Relaxed crystal structures

IrTe2I (P21/c), relaxed in r2SCAN+rVV10:
{"group": "P2_1/c", "cell": {"a": 10.955, "b": 6.388, "c": 6.548, "beta": 99.31}, "sites": [["Ir", "4e", 0.1441, 0.0107, 0.222], ["Te", "4e", 0.2292, 0.3723, 0.1074], ["Te", "4e", 0.0851, 0.6296, 0.3352], ["I", "4e", 0.3839, 0.9149, 0.1958]]}

IrTe2I (Iba2), relaxed in r2SCAN+rVV10:
{"group": "Iba2", "cell": {"a": 6.394, "b": 22.025, "c": 6.434}, "sites": [["Ir", "8c", 0.2366, 0.3191, 0.5], ["Te", "8c", 0.6239, 0.2889, 0.3818], ["Te", "8c", 0.874, 0.364, 0.638], ["I", "8c", 0.3254, 0.4359, 0.6163]]}

Ir3Te2I5 (P-1), relaxed in r2SCAN+rVV10:
{"group": "P-1", "cell": {"a": 10.462, "b": 10.443, "c": 7.508, "alpha": 84.01, "beta": 66.65, "gamma": 119.84}, "sites": [["Ir", "2i", 0.147, 0.4303, 0.0022], ["Ir", "2i", 0.2884, 0.8537, 0.0002], ["Ir", "2i", 0.4291, 0.2885, 0.0048], ["Te", "2i", 0.2946, 0.4186, 0.2092], ["Te", "2i", 0.5737, 0.2755, 0.214], ["I", "2i", 0.1395, 0.9762, 0.2517], ["I", "2i", 0.7071, 0.6854, 0.2309], ["I", "2i", 0.8373, 0.1279, 0.2407], ["I", "2i", 0.4326, 0.8446, 0.2209], ["I", "2i", 1.0086, 0.5562, 0.2231]]}

HgAuTeI (I212121), relaxed in r2SCAN+rVV10:
{"group": "I2_12_12_1", "cell": {"a": 11.23, "b": 9.237, "c": 10.603}, "sites": [["Au", "4a", 0.2485, 0, 0.25], ["Au", "4a", 0.5053, 0, 0.25], ["Hg", "4b", 0.25, 0.2881, 0], ["Hg", "4c", 0, 0.25, 0.2556], ["Te", "8d", 0.2387, 0.2804, 0.2542], ["I", "8d", 0, -0.001, -0.0063]]}
